Relaxed structures: Fm-3m GeTe(100) on P2/c MgWO4(010)

5 cells of GeTe(100) on 4 of MgWO4(010), with [031] along [100]; the film is strained by +4.5% and −0.9% in the plane and +0.1% along its normal. The learned potential PET-MAD placed the film on the substrate, for up to three pairs of terminations. DFT then relaxed up to 6 Å on each side of the interface, with the rest of the substrate held and the rest of the film rigid, and the same atoms of each slab alone.

The interface (40 Ge, 32 Mg, 128 O, 40 Te and 32 W atoms), relaxed in r2SCAN+rVV10:
272
Lattice="9.316 0 0 0.075 9.815 0 0 0 60.48" pbc="T T F"
O 3.467 2.796 7.669
O 8.125 2.796 7.669
O 1.235 4.578 7.665
O 5.893 4.578 7.665
O 3.505 7.704 7.669
O 8.163 7.704 7.669
O 1.273 9.485 7.665
O 5.931 9.485 7.665
Mg 4.661 1.234 8.214
Mg 9.319 1.234 8.214
Mg 4.698 6.141 8.214
Mg 9.356 6.141 8.214
W 2.349 3.686 8.728
W 7.007 3.686 8.728
W 2.386 8.594 8.728
W 7.044 8.594 8.728
O 3.353 0.274 9.248
O 8.011 0.274 9.248
O 1.312 2.193 9.249
O 5.97 2.193 9.249
O 3.391 5.181 9.248
O 8.049 5.181 9.248
O 1.349 7.1 9.249
O 6.007 7.1 9.249
O 3.371 2.739 10.432
O 8.03 2.739 10.432
O 1.337 4.63 10.428
O 5.995 4.63 10.428
O 3.409 7.646 10.432
O 8.067 7.646 10.432
O 1.375 9.537 10.428
O 6.033 9.537 10.428
W 2.339 1.23 10.899
W 6.997 1.23 10.899
W 2.376 6.137 10.899
W 7.034 6.137 10.899
Mg 0.028 3.682 11.691
Mg 4.686 3.682 11.691
Mg 0.066 8.589 11.691
Mg 4.724 8.589 11.691
O 3.526 0.475 12.001
O 8.184 0.475 12.001
O 1.146 1.978 12
O 5.804 1.978 12
O 3.563 5.383 12.001
O 8.221 5.383 12.001
O 1.184 6.886 12
O 5.842 6.886 12
O 3.554 2.935 13.36
O 8.212 2.935 13.36
O 1.161 4.426 13.36
O 5.819 4.426 13.36
O 3.591 7.843 13.36
O 8.249 7.843 13.36
O 1.198 9.333 13.36
O 5.856 9.333 13.36
Mg 0.009 1.227 13.637
Mg 4.667 1.227 13.637
Mg 0.047 6.134 13.637
Mg 4.705 6.134 13.637
W 2.357 3.681 14.469
W 7.015 3.681 14.469
W 2.395 8.588 14.469
W 7.053 8.588 14.469
O 3.345 0.318 14.896
O 8.003 0.318 14.896
O 1.331 2.136 14.896
O 5.989 2.136 14.896
O 3.383 5.225 14.896
O 8.041 5.225 14.896
O 1.369 7.044 14.896
O 6.027 7.044 14.896
O 3.364 2.771 16.107
O 8.022 2.771 16.107
O 1.35 4.59 16.107
O 6.008 4.59 16.107
O 3.401 7.679 16.107
O 8.059 7.679 16.107
O 1.388 9.497 16.107
O 6.046 9.497 16.107
W 2.338 1.227 16.535
W 6.996 1.227 16.535
W 2.376 6.134 16.535
W 7.034 6.134 16.535
Mg 0.028 3.681 17.367
Mg 4.686 3.681 17.367
Mg 0.066 8.588 17.367
Mg 4.724 8.588 17.367
O 3.535 0.482 17.644
O 8.193 0.482 17.644
O 1.142 1.972 17.644
O 5.8 1.972 17.644
O 3.572 5.389 17.644
O 8.23 5.389 17.644
O 1.179 6.88 17.644
O 5.837 6.88 17.644
O 3.554 2.935 19.011
O 8.212 2.935 19.011
O 1.161 4.426 19.011
O 5.819 4.426 19.011
O 3.591 7.843 19.011
O 8.249 7.843 19.011
O 1.198 9.333 19.011
O 5.856 9.333 19.011
Mg 0.009 1.227 19.288
Mg 4.667 1.227 19.288
Mg 0.047 6.134 19.288
Mg 4.705 6.134 19.288
W 2.357 3.681 20.12
W 7.015 3.681 20.12
W 2.395 8.588 20.12
W 7.053 8.588 20.12
O 3.345 0.318 20.548
O 8.003 0.318 20.548
O 1.331 2.136 20.548
O 5.989 2.136 20.548
O 3.383 5.225 20.548
O 8.041 5.225 20.548
O 1.369 7.044 20.548
O 6.027 7.044 20.548
O 3.364 2.771 21.758
O 8.022 2.771 21.758
O 1.35 4.59 21.758
O 6.008 4.59 21.758
O 3.401 7.679 21.758
O 8.059 7.679 21.758
O 1.388 9.497 21.758
O 6.046 9.497 21.758
W 2.338 1.227 22.186
W 6.996 1.227 22.186
W 2.376 6.134 22.186
W 7.034 6.134 22.186
Mg 0.028 3.681 23.018
Mg 4.686 3.681 23.018
Mg 0.066 8.588 23.018
Mg 4.724 8.588 23.018
O 3.535 0.482 23.295
O 8.193 0.482 23.295
O 1.142 1.972 23.295
O 5.8 1.972 23.295
O 3.572 5.389 23.295
O 8.23 5.389 23.295
O 1.179 6.88 23.295
O 5.837 6.88 23.295
O 3.543 2.925 24.667
O 8.212 2.936 24.672
O 1.164 4.416 24.671
O 5.833 4.429 24.665
O 3.58 7.837 24.665
O 8.249 7.849 24.671
O 1.202 9.33 24.673
O 5.871 9.341 24.668
Mg 0.011 1.226 24.963
Mg 4.669 1.226 24.975
Mg 0.049 6.133 24.958
Mg 4.706 6.133 24.966
W 2.349 3.661 25.775
W 7.022 3.689 25.775
W 2.39 8.575 25.776
W 7.063 8.601 25.776
O 3.348 0.276 26.229
O 8.013 0.313 26.231
O 1.33 2.133 26.23
O 5.994 2.171 26.229
O 3.382 5.184 26.213
O 8.051 5.219 26.223
O 1.364 7.045 26.223
O 6.032 7.08 26.215
O 3.384 2.708 27.41
O 8.06 2.741 27.431
O 1.327 4.595 27.431
O 6.012 4.63 27.406
O 3.406 7.629 27.407
O 8.091 7.664 27.432
O 1.359 9.521 27.433
O 6.039 9.549 27.414
W 2.334 1.21 27.918
W 7.016 1.236 27.916
W 2.375 6.109 27.898
W 7.048 6.148 27.899
Mg 4.702 3.667 28.45
Mg 4.722 8.584 28.448
Mg 9.333 3.682 28.578
Mg 0.086 8.579 28.576
O 3.535 5.25 28.934
O 5.889 7.004 28.94
O 3.461 0.33 28.977
O 8.105 0.358 29.021
O 1.246 2.094 29.016
O 5.886 2.109 28.974
O 8.155 5.307 29.007
O 1.258 6.945 29.002
Te 8.459 3.065 31.824
Te 1.034 8.959 31.829
Te 4.713 1.106 31.916
Te 2.863 5.007 31.942
Te 6.645 7.024 31.949
Ge 7.513 0.464 32.009
Ge 1.912 2.39 32.04
Ge 5.683 4.436 32.019
Ge 0.095 6.34 32.021
Ge 3.812 8.338 32.007
Ge 4.731 1.381 34.703
Ge 8.478 3.363 34.739
Ge 2.879 5.3 34.722
Ge 6.643 7.295 34.724
Te 7.511 0.15 34.815
Te 1.93 2.09 34.832
Te 5.682 4.055 34.78
Te 0.102 6.025 34.823
Te 3.835 7.979 34.772
Ge 1.041 9.252 34.758
Ge 7.515 0.192 37.866
Te 4.728 1.173 37.866
Ge 1.94 2.155 37.866
Te 8.469 3.136 37.866
Ge 5.682 4.118 37.866
Te 2.894 5.099 37.866
Ge 0.107 6.081 37.866
Te 6.636 7.062 37.866
Ge 3.849 8.044 37.866
Te 1.061 9.025 37.866
Te 7.515 0.192 40.839
Ge 4.728 1.173 40.839
Te 1.94 2.155 40.839
Ge 8.469 3.136 40.839
Te 5.682 4.118 40.839
Ge 2.894 5.099 40.839
Te 0.107 6.081 40.839
Ge 6.636 7.062 40.839
Te 3.849 8.044 40.839
Ge 1.061 9.025 40.839
Ge 7.515 0.192 43.813
Te 4.728 1.173 43.813
Ge 1.94 2.155 43.813
Te 8.469 3.136 43.813
Ge 5.682 4.118 43.813
Te 2.894 5.099 43.813
Ge 0.107 6.081 43.813
Te 6.636 7.062 43.813
Ge 3.849 8.044 43.813
Te 1.061 9.025 43.813
Te 7.515 0.192 46.787
Ge 4.728 1.173 46.787
Te 1.94 2.155 46.787
Ge 8.469 3.136 46.787
Te 5.682 4.118 46.787
Ge 2.894 5.099 46.787
Te 0.107 6.081 46.787
Ge 6.636 7.062 46.787
Te 3.849 8.044 46.787
Ge 1.061 9.025 46.787
Te 4.75 1.018 49.876
Te 8.491 2.981 49.876
Te 2.917 4.944 49.876
Te 6.658 6.907 49.876
Te 1.084 8.87 49.876
Ge 7.497 0.319 49.968
Ge 1.922 2.282 49.968
Ge 5.663 4.245 49.968
Ge 0.089 6.208 49.968
Ge 3.83 8.171 49.968
Ge 4.685 1.342 52.641
Ge 8.427 3.305 52.641
Ge 2.852 5.268 52.641
Ge 6.594 7.231 52.641
Ge 1.019 9.194 52.641
Te 7.529 0.008 52.794
Te 1.954 1.971 52.794
Te 5.695 3.934 52.794
Te 0.121 5.897 52.794
Te 3.862 7.86 52.794

The strained slab of Fm-3m GeTe(100) alone (40 Ge and 40 Te atoms), relaxed in r2SCAN+rVV10:
80
Lattice="9.316 0 0 0.075 9.815 0 0 0 34.56" pbc="T T F"
Te 4.724 1.092 6.814
Te 8.466 3.056 6.814
Te 2.89 5.018 6.814
Te 6.633 6.981 6.815
Te 1.058 8.945 6.813
Ge 7.5 0.462 7.001
Ge 1.927 2.424 7.001
Ge 5.667 4.387 7.002
Ge 0.094 6.352 7.001
Ge 3.834 8.313 7.002
Ge 4.731 1.39 9.649
Ge 8.472 3.353 9.649
Ge 2.896 5.316 9.649
Ge 6.638 7.279 9.65
Ge 1.064 9.241 9.649
Te 7.521 0.135 9.766
Te 1.946 2.098 9.766
Te 5.687 4.062 9.766
Te 0.111 6.025 9.766
Te 3.854 7.987 9.766
Ge 7.522 0.263 12.825
Te 4.735 1.244 12.825
Ge 1.948 2.225 12.825
Te 8.477 3.207 12.825
Ge 5.689 4.189 12.825
Te 2.902 5.17 12.825
Ge 0.115 6.151 12.825
Te 6.643 7.133 12.825
Ge 3.856 8.114 12.825
Te 1.069 9.096 12.825
Te 7.522 0.263 15.799
Ge 4.735 1.244 15.799
Te 1.948 2.225 15.799
Ge 8.477 3.207 15.799
Te 5.689 4.189 15.799
Ge 2.902 5.17 15.799
Te 0.115 6.151 15.799
Ge 6.643 7.133 15.799
Te 3.856 8.114 15.799
Ge 1.069 9.096 15.799
Ge 7.522 0.263 18.773
Te 4.735 1.244 18.773
Ge 1.948 2.225 18.773
Te 8.477 3.207 18.773
Ge 5.689 4.189 18.773
Te 2.902 5.17 18.773
Ge 0.115 6.151 18.773
Te 6.643 7.133 18.773
Ge 3.856 8.114 18.773
Te 1.069 9.096 18.773
Te 7.522 0.263 21.747
Ge 4.735 1.244 21.747
Te 1.948 2.225 21.747
Ge 8.477 3.207 21.747
Te 5.689 4.189 21.747
Ge 2.902 5.17 21.747
Te 0.115 6.151 21.747
Ge 6.643 7.133 21.747
Te 3.856 8.114 21.747
Ge 1.069 9.096 21.747
Te 4.758 1.089 24.836
Te 8.499 3.052 24.836
Te 2.924 5.015 24.836
Te 6.666 6.978 24.836
Te 1.091 8.941 24.836
Ge 7.504 0.39 24.928
Ge 1.93 2.353 24.928
Ge 5.671 4.316 24.928
Ge 0.096 6.279 24.928
Ge 3.838 8.242 24.928
Ge 4.693 1.413 27.601
Ge 8.434 3.376 27.601
Ge 2.86 5.339 27.601
Ge 6.601 7.302 27.601
Ge 1.027 9.265 27.601
Te 7.536 0.079 27.754
Te 1.961 2.042 27.754
Te 5.703 4.005 27.754
Te 0.128 5.968 27.754
Te 3.87 7.931 27.754
